Relaxed structures: Im-3m Nb(111) on R3m KNO3(11-20)

4 cells of Nb(111) on 3 of KNO3(11-20), with [1-21] along [0001]; the film is strained by +2.1% and +1.1% in the plane and −2.3% along its normal. The learned potential PET-MAD placed the film on the substrate, for up to three pairs of terminations. DFT then relaxed up to 6 Å on each side of the interface, with the rest of the substrate held and the rest of the film rigid, and the same atoms of each slab alone.

The strained slab of Im-3m Nb(111) alone (Nb52), relaxed in r2SCAN+rVV10:
52
Lattice="5.4225 6.1993 0 -7.0873 6.1993 0 0 0 24" pbc="T T F"
Nb -1.243 4.918 6.748
Nb 3.241 6.468 6.748
Nb -4.786 8.018 6.748
Nb -0.303 9.567 6.748
Nb -0.369 2.34 7.452
Nb -3.913 5.439 7.452
Nb 0.57 6.989 7.452
Nb -2.973 10.089 7.452
Nb -3.039 2.863 8.203
Nb 1.444 4.413 8.203
Nb -6.582 5.962 8.203
Nb -2.099 7.512 8.203
Nb -1.232 4.928 9.261
Nb 3.251 6.478 9.261
Nb -4.776 8.027 9.261
Nb -0.293 9.577 9.261
Nb -0.366 2.342 10.163
Nb -3.91 5.442 10.163
Nb 0.573 6.992 10.163
Nb -2.97 10.091 10.163
Nb -3.041 2.859 11.081
Nb 1.443 4.409 11.081
Nb -6.584 5.958 11.081
Nb -2.101 7.508 11.081
Nb -1.238 4.919 11.999
Nb 3.246 6.469 11.999
Nb -4.781 8.019 11.999
Nb -0.298 9.569 11.999
Nb -0.368 2.339 12.93
Nb -3.912 5.439 12.93
Nb 0.571 6.989 12.93
Nb -2.973 10.088 12.93
Nb -3.043 2.859 13.864
Nb 1.44 4.409 13.864
Nb -6.586 5.959 13.864
Nb -2.103 7.508 13.864
Nb -1.233 4.929 14.759
Nb 3.25 6.479 14.759
Nb -4.777 8.029 14.759
Nb -0.294 9.579 14.759
Nb -0.361 2.346 15.805
Nb -3.904 5.445 15.805
Nb 0.579 6.995 15.805
Nb -2.965 10.095 15.805
Nb -3.035 2.861 16.59
Nb 1.448 4.411 16.59
Nb -6.579 5.961 16.59
Nb -2.095 7.511 16.59
Nb -1.23 4.936 17.267
Nb 3.253 6.486 17.267
Nb -4.773 8.036 17.267
Nb -0.29 9.585 17.267
